Relaxed structures from a DFT study of the C11b WSi2(110) / 7 atomic planes of Ta-terminated rock-salt TaN(111) / C11b WSi2(110) junction

They can include metastable forms and reference structures, such as a clean host or a free molecule. Learned potentials proposed many of the starting structures, and made any amorphous part.

The stack (21 N, 60 Si, 28 Ta and 30 W atoms), relaxed in r2SCAN under constraints:
139
Lattice="7.9443 0 0 -3.9721 6.9163 0 0 0 44" pbc="T T F"
Si 1.307 0 6.5
W 3.972 0 6.5
Si 6.637 0 6.5
W 0 2.305 6.5
Si 2.665 2.305 6.5
Si 5.279 2.305 6.5
Si -1.307 4.611 6.5
Si 1.307 4.611 6.5
W 3.972 4.611 6.5
W 0 0 8.759
Si 2.665 0 8.759
Si 5.279 0 8.759
Si -1.307 2.305 8.759
Si 1.307 2.305 8.759
W 3.972 2.305 8.759
W 0 4.611 8.759
Si 2.665 4.611 8.759
Si 5.279 4.611 8.759
W 3.974 0.001 11.015
W -0.006 2.309 11.012
Si 2.667 2.306 10.999
Si 5.292 2.303 10.993
Si -1.308 4.614 11.019
Si 1.304 4.617 11.022
W 3.974 4.606 11.018
Si -2.663 6.912 11.017
Si 2.662 6.91 11.023
Si 1.282 2.288 13.208
W 4 2.31 13.245
Si 5.299 0.001 13.298
Si -1.327 2.317 13.294
Si -2.648 4.623 13.299
W 0.003 4.62 13.303
Si 2.649 4.615 13.274
Si -1.304 6.902 13.28
W 3.965 6.903 13.273
Si 2.616 2.288 15.253
W 4.016 0.059 15.526
W 0.023 2.24 15.47
W 3.919 4.641 15.504
Si 1.401 0 15.572
Si 6.662 0.016 15.608
Si 5.245 2.457 15.586
Si 1.261 4.454 15.591
Si -1.309 4.62 15.723
Ta 2.665 2.299 17.725
Ta 5.534 1.263 17.836
Ta 2.14 5.339 17.808
Ta 0.323 0.278 17.883
Ta -0.165 3.326 17.931
Ta 4.946 4.212 17.971
Ta -0.855 6.254 17.96
N 3.795 1.02 19.128
N 1.018 1.946 19.133
N 0.466 4.98 19.119
N 3.147 3.899 19.185
N 6.571 0.009 19.346
N 5.998 2.92 19.32
N -2.556 5.908 19.361
Ta -0.669 1.783 20.534
Ta 2.165 0.719 20.593
Ta 4.173 2.551 20.624
Ta 1.386 3.572 20.577
Ta -1.205 4.647 20.572
Ta 3.652 5.499 20.596
Ta 0.747 6.525 20.578
N 0.326 0.294 21.717
N 5.52 1.277 21.717
N 4.948 4.268 21.738
N 1.99 5.271 21.891
N -0.97 6.275 22.042
N 2.43 2.35 22.064
N -0.319 3.332 22.063
Ta 6.565 0.055 23.203
Ta 3.778 1.075 23.156
Ta 0.675 1.844 23.247
Ta 5.786 2.908 23.187
Ta 3.232 4.018 23.203
Ta 0.326 5.044 23.184
Ta -2.761 5.896 23.208
N 1.38 3.617 24.434
N -1.41 4.635 24.419
N 1.952 0.707 24.461
N 6.933 1.68 24.647
N 0.831 6.643 24.595
N 4.156 2.606 24.652
N 3.512 5.563 24.661
Ta 0.171 0.3 25.85
Ta 4.834 4.288 25.82
Ta -0.967 6.331 25.809
Ta 2.417 2.364 25.944
Ta -0.316 3.348 25.898
Ta 1.838 5.204 25.972
Ta 5.285 1.327 26.056
Si -2.657 5.923 28.057
Si 2.706 1.17 28.194
Si -1.395 3.627 28.208
Si 1.289 3.61 28.172
Si 2.718 6.088 28.189
W -0.017 1.386 28.31
W 3.934 3.568 28.255
W 0.059 5.901 28.276
Si 5.334 1.338 28.527
Si 1.333 1.31 30.486
W 3.95 1.316 30.535
W 0.013 3.64 30.507
Si 2.651 3.626 30.483
Si 5.282 3.641 30.5
Si -1.319 5.92 30.481
Si 1.329 5.928 30.506
W 3.975 5.923 30.477
Si 6.668 1.339 30.572
W 0.011 1.318 32.769
Si 2.657 1.324 32.787
Si 5.283 1.321 32.781
Si -1.304 3.632 32.763
Si 1.316 3.633 32.757
W 3.976 3.626 32.766
Si -2.659 5.93 32.761
W 0.004 5.937 32.762
Si 2.673 5.926 32.758
Si 1.312 1.322 35.021
W 3.977 1.322 35.021
Si 6.642 1.322 35.021
W 0.004 3.628 35.021
Si 2.669 3.628 35.021
Si 5.284 3.628 35.021
Si -1.303 5.933 35.021
Si 1.312 5.933 35.021
W 3.977 5.933 35.021
W 0.004 1.322 37.28
Si 2.669 1.322 37.28
Si 5.284 1.322 37.28
Si -1.303 3.628 37.28
Si 1.312 3.628 37.28
W 3.977 3.628 37.28
Si -2.66 5.933 37.28
W 0.004 5.933 37.28
Si 2.669 5.933 37.28

The stack (21 N, 60 Si, 28 Ta and 30 W atoms), relaxed in r2SCAN under constraints:
139
Lattice="7.9443 0 0 -3.9721 6.9163 0 0 0 44" pbc="T T F"
Si 1.307 0 6.5
W 3.972 0 6.5
Si 6.637 0 6.5
W 0 2.305 6.5
Si 2.665 2.305 6.5
Si 5.279 2.305 6.5
Si -1.307 4.611 6.5
Si 1.307 4.611 6.5
W 3.972 4.611 6.5
W 0 0 8.759
Si 2.665 0 8.759
Si 5.279 0 8.759
Si -1.307 2.305 8.759
Si 1.307 2.305 8.759
W 3.972 2.305 8.759
W 0 4.611 8.759
Si 2.665 4.611 8.759
Si 5.279 4.611 8.759
Si 6.625 0.002 10.998
W -0.002 2.304 11.014
Si 2.664 2.311 11.016
Si 5.283 2.311 11.022
Si -1.303 4.605 11.024
Si 1.309 4.609 11.019
W 3.971 4.615 11.017
Si -2.666 6.914 11
W 0.007 6.915 11.008
Si 2.688 0.018 13.209
W 3.947 6.905 13.247
Si 1.3 2.32 13.276
W 3.981 2.317 13.269
Si 6.617 2.305 13.303
Si -2.645 4.607 13.276
W 0.003 4.614 13.294
Si 2.648 4.598 13.301
Si 1.325 6.91 13.298
Si 1.356 0.019 15.273
W 3.948 0.07 15.49
W -0.049 2.272 15.505
Si 2.567 2.323 15.545
W 4.02 4.572 15.499
Si 5.274 2.291 15.62
Si -1.274 4.748 15.563
Si 2.718 6.782 15.593
Si 1.306 4.592 15.728
Ta 1.174 0.033 17.748
Ta -2.05 3.874 17.812
Ta 6.362 1.001 17.869
Ta 3.569 2.044 17.877
Ta 2.963 4.993 17.95
Ta 0.15 5.855 17.909
Ta 0.778 2.984 17.956
N -1.622 5.661 19.05
N 4.659 0.657 19.169
N 1.899 1.587 19.205
N 4.134 3.703 19.158
N -0.935 2.587 19.318
N 3.551 6.59 19.312
N 1.306 4.566 19.39
Ta 3.05 0.233 20.601
Ta 0.319 1.245 20.61
Ta 5.131 2.364 20.587
Ta 2.553 3.19 20.623
Ta -0.545 4.377 20.57
Ta 4.848 5.182 20.564
Ta 1.691 6.286 20.586
N 6.43 1.005 21.71
N 0.68 3.01 21.736
N 3.004 4.989 21.729
N -2.097 3.782 22.034
N -2.676 6.84 21.96
N 3.602 1.765 22.07
N 0.171 5.803 22.065
Ta 4.905 0.518 23.249
Ta 1.755 1.65 23.196
Ta -0.855 2.409 23.212
Ta 3.992 3.571 23.163
Ta 1.432 4.418 23.199
Ta -1.603 5.497 23.18
Ta 3.469 6.527 23.201
N 3.027 0.223 24.432
N -0.424 4.209 24.438
N 5.243 2.196 24.485
N 4.658 5.147 24.545
N 0.283 1.13 24.629
N 2.51 3.144 24.666
N 1.89 6.018 24.656
Ta 6.488 0.831 25.81
Ta 0.723 2.906 25.815
Ta -2.114 3.752 25.845
Ta 0.125 5.817 25.927
Ta -2.578 6.74 25.928
Ta 3.575 1.736 25.954
Ta 3.017 4.781 26.053
Si -0.977 2.445 28.053
Si 2.992 0.133 28.172
Si 0.281 0.158 28.202
Si 4.407 2.611 28.2
Si 0.426 4.626 28.183
W 5.621 0.103 28.276
W 1.751 2.427 28.254
W -2.304 4.825 28.304
Si 3.047 4.784 28.526
W 1.7 0.169 30.508
Si 4.336 0.152 30.484
Si 6.97 0.168 30.501
Si 0.371 2.446 30.474
Si 3.015 2.455 30.502
W 5.663 2.454 30.473
Si -0.951 4.755 30.485
W 1.665 4.756 30.533
Si 4.383 4.784 30.569
Si 0.384 0.16 32.762
Si 3.003 0.161 32.756
W 5.663 0.154 32.763
Si -0.971 2.457 32.759
W 1.691 2.464 32.759
Si 4.361 2.454 32.756
W -2.273 4.762 32.767
Si 0.373 4.767 32.785
Si 2.998 4.764 32.778
W 1.693 0.155 35.019
Si 4.358 0.155 35.019
Si 6.972 0.155 35.019
Si 0.386 2.46 35.019
Si 3 2.46 35.019
W 5.665 2.46 35.019
Si -0.972 4.765 35.019
W 1.693 4.765 35.019
Si 4.358 4.765 35.019
Si 0.386 0.155 37.278
Si 3 0.155 37.278
W 5.665 0.155 37.278
Si -0.972 2.46 37.278
W 1.693 2.46 37.278
Si 4.358 2.46 37.278
W -2.279 4.765 37.278
Si 0.386 4.765 37.278
Si 3 4.765 37.278

The stack (21 N, 60 Si, 28 Ta and 30 W atoms), relaxed in r2SCAN under constraints:
139
Lattice="7.9443 0 0 -3.9721 6.9163 0 0 0 44" pbc="T T F"
Si 1.307 0 6.5
W 3.972 0 6.5
Si 6.637 0 6.5
W 0 2.305 6.5
Si 2.665 2.305 6.5
Si 5.279 2.305 6.5
Si -1.307 4.611 6.5
Si 1.307 4.611 6.5
W 3.972 4.611 6.5
W 0 0 8.759
Si 2.665 0 8.759
Si 5.279 0 8.759
Si -1.307 2.305 8.759
Si 1.307 2.305 8.759
W 3.972 2.305 8.759
W 0 4.611 8.759
Si 2.665 4.611 8.759
Si 5.279 4.611 8.759
Si 1.305 0.007 11.024
Si 6.636 0.003 11.022
W 0.002 2.31 11.015
Si 2.662 2.301 11.021
Si 5.28 2.301 11.018
Si -1.306 4.614 10.999
Si 1.32 4.61 10.998
W 3.965 4.613 11.008
W 0.001 6.912 11.016
W 0.025 4.623 13.249
Si 5.256 4.599 13.209
W 0 0.003 13.292
Si 2.644 0.006 13.279
Si 5.296 0.018 13.305
Si -1.301 2.292 13.276
Si 1.33 2.305 13.301
W 3.966 2.296 13.264
Si 2.648 4.616 13.296
Si -1.359 4.594 15.269
W 3.931 0.041 15.499
W 0.041 2.356 15.512
W 3.988 4.542 15.481
Si 2.679 2.291 15.627
Si 5.373 2.297 15.553
Si 1.269 4.76 15.578
Si -2.696 6.767 15.593
Si 6.639 0 15.719
Ta -1.292 4.647 17.742
Ta 1.589 3.587 17.823
Ta 2.088 0.661 17.877
Ta -0.809 1.582 17.924
Ta 4.338 2.501 17.879
Ta 3.825 5.64 17.92
Ta 0.985 6.499 17.97
N 0.937 1.982 19.149
N 6.108 3.041 19.087
N 3.278 3.963 19.15
N 0.37 4.82 19.199
N 3.78 0.873 19.34
N -2.447 5.882 19.309
N 2.624 6.822 19.389
Ta 0.349 0.436 20.566
Ta 5.528 1.426 20.57
Ta 2.644 2.389 20.581
Ta -0.197 3.167 20.614
Ta 4.904 4.053 20.561
Ta 2.053 5.05 20.627
Ta -0.715 6.05 20.63
N 2.127 0.585 21.731
N 3.846 5.575 21.709
N 1.007 6.605 21.743
N -1.384 4.509 21.937
N -0.808 1.513 22.045
N 4.236 2.46 22.037
N 1.407 3.4 22.096
Ta 3.694 0.696 23.22
Ta 5.991 2.887 23.155
Ta 3.165 3.987 23.154
Ta 0.355 4.955 23.173
Ta -2.529 5.896 23.207
Ta 2.604 6.64 23.203
Ta 0.952 1.645 23.268
N 5.459 1.221 24.448
N -0.23 3.15 24.434
N 2.592 2.198 24.454
N 4.854 4.174 24.561
N 2.032 5.078 24.64
N -0.812 5.956 24.623
N 0.212 0.102 24.675
Ta 2.032 0.428 25.776
Ta 4.213 2.461 25.825
Ta 0.926 6.494 25.844
Ta -0.825 1.557 25.93
Ta 1.393 3.416 25.909
Ta -1.377 4.357 25.967
Ta 3.716 5.412 26.054
Si 3.681 0.862 28.047
Si 6.256 0.704 28.183
Si 2.426 3.14 28.235
Si -0.268 3.153 28.168
Si -1.691 5.616 28.165
W 0.969 0.886 28.27
W 5.033 3.216 28.275
W 1.039 5.398 28.279
Si 3.638 5.453 28.521
Si -0.305 0.86 30.496
Si 2.342 0.867 30.472
W 4.994 0.858 30.471
Si 3.687 3.145 30.503
Si -1.624 3.16 30.484
W 1.012 3.152 30.505
W -2.927 5.472 30.531
Si -0.308 5.475 30.474
Si 2.301 5.45 30.566
W 1.02 0.851 32.755
Si 3.682 0.856 32.756
Si 6.295 0.86 32.753
Si -0.292 3.155 32.757
Si 2.328 3.155 32.76
W 4.993 3.16 32.761
Si -1.633 5.463 32.781
W 1.012 5.469 32.763
Si 3.686 5.467 32.774
Si -0.289 0.854 35.017
Si 2.325 0.854 35.017
W 4.99 0.854 35.017
Si -1.647 3.159 35.017
W 1.018 3.159 35.017
Si 3.683 3.159 35.017
W -2.954 5.465 35.017
Si -0.289 5.465 35.017
Si 2.325 5.465 35.017
W 1.018 0.854 37.275
Si 3.683 0.854 37.275
Si 6.298 0.854 37.275
Si -0.289 3.159 37.275
Si 2.325 3.159 37.275
W 4.99 3.159 37.275
Si -1.647 5.465 37.275
W 1.018 5.465 37.275
Si 3.683 5.465 37.275

One of the parted halves (21 N, 30 Si, 28 Ta and 15 W atoms), relaxed in r2SCAN with the first 18 atoms held:
94
Lattice="7.9443 0 0 -3.9721 6.9163 0 0 0 44" pbc="T T F"
Si 1.307 0 6.5
W 3.972 0 6.5
Si 6.637 0 6.5
W 0 2.305 6.5
Si 2.665 2.305 6.5
Si 5.279 2.305 6.5
Si -1.307 4.611 6.5
Si 1.307 4.611 6.5
W 3.972 4.611 6.5
W 0 0 8.759
Si 2.665 0 8.759
Si 5.279 0 8.759
Si -1.307 2.305 8.759
Si 1.307 2.305 8.759
W 3.972 2.305 8.759
W 0 4.611 8.759
Si 2.665 4.611 8.759
Si 5.279 4.611 8.759
Si 6.624 0.003 10.998
W -0.002 2.305 11.014
Si 2.664 2.312 11.017
Si 5.283 2.311 11.023
Si -1.303 4.606 11.024
Si 1.309 4.609 11.019
W 3.971 4.616 11.017
Si -2.666 6.915 11.001
W 0.007 6.915 11.008
Si 2.688 0.02 13.208
W 3.948 6.906 13.245
Si 1.3 2.32 13.277
W 3.981 2.318 13.269
Si 6.617 2.305 13.303
Si -2.646 4.609 13.275
W 0.002 4.615 13.293
Si 2.649 4.6 13.302
Si 1.325 6.91 13.299
Si 1.357 0.019 15.268
W 3.948 0.073 15.492
W -0.049 2.275 15.504
Si 2.563 2.329 15.549
W 4.022 4.577 15.501
Si 5.274 2.291 15.618
Si -1.266 4.747 15.559
Si 2.72 6.783 15.6
Si 1.306 4.6 15.731
Ta 1.187 0.056 17.741
Ta -2.069 3.873 17.799
Ta 6.352 1.011 17.87
Ta 3.573 2.03 17.874
Ta 0.146 5.861 17.915
Ta 0.774 2.998 17.954
Ta 2.963 5.004 17.956
N -1.625 5.651 19.03
N 4.112 3.715 19.148
N 4.658 0.669 19.224
N 1.9 1.613 19.202
N -0.926 2.588 19.291
N 3.539 6.604 19.297
N 1.301 4.591 19.391
Ta -0.56 4.367 20.55
Ta 2.982 0.229 20.609
Ta 0.348 1.205 20.623
Ta 5.175 2.437 20.566
Ta 2.548 3.216 20.622
Ta 4.846 5.231 20.563
Ta 1.706 6.297 20.647
N 6.426 1.065 21.681
N 0.677 3.01 21.714
N 3.014 4.998 21.717
N 3.6 1.796 22.011
N -2.079 3.904 22.085
N 0.099 5.799 22.067
N -2.641 6.748 22.084
Ta 4.004 3.575 23.127
Ta 4.868 0.541 23.182
Ta 1.752 1.636 23.155
Ta -0.86 2.433 23.188
Ta 1.415 4.443 23.155
Ta 3.431 6.566 23.158
Ta -1.529 5.497 23.477
N 3.033 0.322 24.482
N 5.271 2.256 24.45
N -0.329 4.107 24.525
N 4.617 5.185 24.513
N 0.21 1.145 24.609
N 2.447 3.142 24.592
N 1.866 6.079 24.593
Ta 6.412 0.874 25.828
Ta -2.11 3.811 25.803
Ta 0.17 5.808 25.818
Ta 3.585 1.84 25.865
Ta 0.74 2.854 25.879
Ta 3.024 4.795 25.893
Ta -2.647 6.787 25.862

One of the parted halves (30 Si and 15 W atoms), relaxed in r2SCAN with the first 18 atoms held:
45
Lattice="7.9443 0 0 -3.9721 6.9163 0 0 0 44" pbc="T T F"
W 1.693 0.155 35.019
Si 4.358 0.155 35.019
Si 6.972 0.155 35.019
Si 0.386 2.46 35.019
Si 3 2.46 35.019
W 5.665 2.46 35.019
Si -0.972 4.765 35.019
W 1.693 4.765 35.019
Si 4.358 4.765 35.019
Si 0.386 0.155 37.278
Si 3 0.155 37.278
W 5.665 0.155 37.278
Si -0.972 2.46 37.278
W 1.693 2.46 37.278
Si 4.358 2.46 37.278
W -2.279 4.765 37.278
Si 0.386 4.765 37.278
Si 3 4.765 37.278
Si 0.427 0.156 28.215
Si 2.962 0.156 28.216
Si -1.011 2.461 28.216
Si 4.398 2.461 28.215
Si 0.426 4.766 28.216
Si 2.962 4.767 28.216
W 5.666 0.156 28.372
W 1.694 2.462 28.372
W -2.278 4.767 28.372
W 1.693 0.156 30.538
Si 4.354 0.156 30.484
Si 6.977 0.156 30.483
Si 0.382 2.461 30.483
Si 3.005 2.461 30.483
W 5.666 2.461 30.538
Si -0.967 4.767 30.483
W 1.693 4.767 30.539
Si 4.354 4.767 30.483
Si 0.376 0.155 32.76
Si 3.01 0.155 32.76
W 5.665 0.155 32.775
Si -0.962 2.461 32.76
W 1.693 2.461 32.775
Si 4.348 2.461 32.76
W -2.279 4.766 32.775
Si 0.376 4.766 32.76
Si 3.01 4.766 32.76
